Relaxed structures: I4/mmm WSi2(001) on Pm-3m NiAl(110)

9 cells of WSi2(001) on 8 of NiAl(110), with [1-30] along [1-11]; the film is strained by +3.0% and −2.9% in the plane and +0.1% along its normal. The learned potential PET-MAD placed the film on the substrate, for up to three pairs of terminations. DFT then relaxed up to 6 Å on each side of the interface, with the rest of the substrate held and the rest of the film rigid, and the same atoms of each slab alone.

The interface (48 Al, 48 Ni, 54 Si and 27 W atoms), relaxed in r2SCAN+rVV10:
177
Lattice="5.7145 8.0815 0 -5.7145 8.0815 0 0 0 35.84" pbc="T T F"
Al -1.429 4.044 6.702
Al 1.428 4.044 6.702
Al -4.286 8.085 6.702
Al -1.429 8.085 6.702
Al 1.428 8.085 6.702
Al 4.285 8.085 6.702
Al -1.429 12.126 6.702
Al 1.428 12.126 6.702
Ni 0 2.023 6.84
Ni -2.857 6.063 6.84
Ni 0 6.063 6.84
Ni 2.857 6.063 6.84
Ni -2.857 10.104 6.84
Ni 0 10.104 6.84
Ni 2.857 10.104 6.84
Ni 0 14.145 6.84
Al -1.429 2.02 8.763
Al 1.428 2.02 8.763
Ni -2.858 4.04 8.817
Ni -0.001 4.04 8.817
Ni 2.856 4.04 8.817
Al -4.287 6.061 8.763
Al -1.429 6.061 8.763
Al 1.428 6.061 8.763
Al 4.285 6.061 8.763
Ni -2.858 8.081 8.817
Ni -0.001 8.081 8.817
Ni 2.856 8.081 8.817
Ni 5.714 8.081 8.817
Al -1.429 10.102 8.763
Al 1.428 10.102 8.763
Ni -0.001 12.122 8.817
Ni 0 2.02 10.786
Al -1.429 4.041 10.794
Al 1.428 4.041 10.794
Ni -2.857 6.061 10.786
Ni 0 6.061 10.786
Ni 2.857 6.061 10.786
Al -4.286 8.082 10.794
Al -1.429 8.082 10.794
Al 1.428 8.082 10.794
Al 4.285 8.082 10.794
Ni -2.857 10.102 10.786
Ni 0 10.102 10.786
Ni 2.857 10.102 10.786
Al -1.429 12.122 10.794
Al 1.428 12.122 10.794
Ni 0 14.143 10.786
Al 1.408 2.02 12.791
Ni -0.041 4.045 12.802
Al 1.455 6.041 12.767
Al -1.454 6.08 12.763
Ni -2.878 8.115 12.807
Ni 0.04 8.079 12.796
Ni 5.683 8.088 12.801
Al -1.408 10.106 12.79
Al 1.46 10.103 12.788
Al 4.254 10.103 12.786
Ni -2.839 12.091 12.817
Ni 0.031 12.12 12.809
Al -1.403 14.129 12.839
Al 1.404 14.154 12.834
Ni -2.872 4.074 12.868
Ni 2.875 8.049 12.86
Ni -0.005 6.06 14.657
Ni -0.112 1.993 14.767
Al 1.34 3.993 14.769
Ni 2.839 6.022 14.808
Ni -2.834 6.102 14.8
Al -4.367 8.074 14.806
Al -1.341 8.131 14.759
Ni -2.854 10.099 14.797
Ni 0.106 10.135 14.777
Ni 2.859 10.086 14.816
Al -1.356 12.123 14.823
Al -1.434 4.059 14.92
Al 4.263 8.035 14.938
Al 1.428 8.061 14.898
Al 1.462 12.156 14.94
Ni 0.014 14.133 15.013
Ni 2.794 3.988 16.624
Ni -2.815 8.121 16.596
Al 1.334 5.909 16.673
Al -1.323 6.24 16.675
Al -4.289 10.006 16.692
Al -1.442 10.169 16.714
Al -1.433 2.05 16.819
Al 1.442 10.076 16.813
Al 4.111 5.968 16.89
Al -4.085 6.126 16.897
Ni 5.569 7.936 17.222
Ni 2.707 7.962 17.171
Ni 0.149 12.243 17.23
Ni 0.028 3.965 17.344
Ni -2.611 4.189 17.303
Ni 0.039 8.145 17.386
Si -3.163 7.877 18.778
Si -2.458 12.324 18.784
Si 0.647 2.42 18.924
Si -1.211 5.201 18.889
Si 1.32 6.942 18.887
Si 3.952 8.751 18.873
Si -0.593 9.714 18.929
Si 1.783 11.436 18.877
Si 0.021 14.137 18.859
W -1.564 2.919 20.098
W 0.981 4.723 20.117
W -3.47 5.611 20.111
W 3.538 6.508 20.134
W -0.909 7.402 20.126
W 1.619 9.201 20.112
W -2.826 10.101 20.133
W -5.359 8.286 20.159
W -0.299 11.922 20.174
Si 0.656 2.464 21.42
Si -1.241 5.17 21.405
Si 1.305 6.951 21.411
Si -3.137 7.844 21.393
Si 3.834 8.759 21.41
Si -0.599 9.657 21.426
Si 1.944 11.447 21.409
Si -2.516 12.357 21.4
Si 0.038 14.145 21.423
Si -1.554 2.919 22.719
Si 0.985 4.713 22.72
Si -3.463 5.616 22.718
Si 3.529 6.506 22.721
Si -0.922 7.409 22.72
Si -5.361 8.303 22.733
Si 1.617 9.203 22.721
Si -2.827 10.101 22.715
Si -0.291 11.902 22.737
W 0.667 2.469 24.028
W -1.238 5.163 24.028
W 1.302 6.959 24.028
W -3.143 7.857 24.028
W 3.841 8.755 24.028
W -0.603 9.653 24.028
W 1.937 11.449 24.028
W -2.508 12.347 24.028
W 0.032 14.142 24.028
Si -1.555 2.916 25.318
Si 0.984 4.712 25.318
Si -3.46 5.61 25.318
Si 3.524 6.508 25.318
Si -0.92 7.406 25.318
Si -5.365 8.304 25.318
Si 1.619 9.202 25.318
Si -2.825 10.1 25.318
Si -0.285 11.896 25.318
Si 0.668 2.466 26.62
Si -1.236 5.16 26.62
Si 1.303 6.956 26.62
Si -3.141 7.854 26.62
Si 3.843 8.752 26.62
Si -0.601 9.65 26.62
Si 1.938 11.446 26.62
Si -2.506 12.344 26.62
Si 0.033 14.139 26.62
W -1.555 2.917 27.867
W 0.985 4.713 27.867
W -3.459 5.611 27.867
W 3.525 6.508 27.867
W -0.92 7.406 27.867
W -5.364 8.304 27.867
W 1.62 9.202 27.867
W -2.825 10.1 27.867
W -0.285 11.896 27.867
Si 0.671 2.467 29.154
Si -1.234 5.161 29.154
Si 1.306 6.957 29.154
Si -3.139 7.855 29.154
Si 3.845 8.753 29.154
Si -0.599 9.651 29.154
Si 1.94 11.447 29.154
Si -2.504 12.345 29.154
Si 0.036 14.141 29.154

The strained slab of I4/mmm WSi2(001) alone (54 Si and 27 W atoms), relaxed in r2SCAN+rVV10:
81
Lattice="5.7145 8.0815 0 -5.7145 8.0815 0 0 0 24" pbc="T T F"
Si 0.663 2.467 6.864
Si -1.241 5.161 6.864
Si 1.298 6.957 6.864
Si -3.146 7.855 6.864
Si 3.838 8.753 6.864
Si -0.607 9.651 6.864
Si 1.933 11.447 6.864
Si -2.511 12.345 6.864
Si 0.028 14.141 6.864
W -1.559 2.917 8.126
W 0.981 4.712 8.126
W -3.464 5.61 8.126
W 3.521 6.508 8.126
W -0.924 7.406 8.126
W -5.369 8.304 8.126
W 1.616 9.202 8.126
W -2.829 10.1 8.126
W -0.289 11.896 8.126
Si 0.663 2.468 9.388
Si -1.242 5.161 9.388
Si 1.298 6.957 9.388
Si -3.146 7.855 9.388
Si 3.838 8.753 9.388
Si -0.607 9.651 9.388
Si 1.933 11.447 9.388
Si -2.511 12.345 9.388
Si 0.028 14.141 9.388
Si -1.56 2.917 10.692
Si 0.98 4.713 10.692
Si -3.465 5.61 10.692
Si 3.52 6.508 10.692
Si -0.925 7.406 10.692
Si -5.369 8.304 10.692
Si 1.615 9.202 10.692
Si -2.83 10.1 10.692
Si -0.29 11.896 10.692
W 0.662 2.468 11.999
W -1.242 5.162 11.999
W 1.298 6.957 11.999
W -3.147 7.855 11.999
W 3.837 8.753 11.999
W -0.607 9.651 11.999
W 1.932 11.447 11.999
W -2.512 12.345 11.999
W 0.028 14.141 11.999
Si -1.56 2.915 13.289
Si 0.98 4.711 13.289
Si -3.464 5.609 13.289
Si 3.52 6.507 13.289
Si -0.925 7.405 13.289
Si -5.369 8.303 13.289
Si 1.615 9.201 13.289
Si -2.829 10.099 13.289
Si -0.29 11.894 13.289
Si 0.664 2.465 14.591
Si -1.241 5.159 14.591
Si 1.299 6.954 14.591
Si -3.145 7.852 14.591
Si 3.839 8.75 14.591
Si -0.606 9.648 14.591
Si 1.934 11.444 14.591
Si -2.51 12.342 14.591
Si 0.029 14.138 14.591
W -1.559 2.915 15.838
W 0.981 4.711 15.838
W -3.464 5.609 15.838
W 3.521 6.507 15.838
W -0.924 7.405 15.838
W -5.368 8.303 15.838
W 1.616 9.201 15.838
W -2.829 10.099 15.838
W -0.289 11.895 15.838
Si 0.666 2.466 17.125
Si -1.238 5.16 17.125
Si 1.301 6.956 17.125
Si -3.143 7.854 17.125
Si 3.841 8.752 17.125
Si -0.603 9.649 17.125
Si 1.936 11.445 17.125
Si -2.508 12.343 17.125
Si 0.031 14.139 17.125
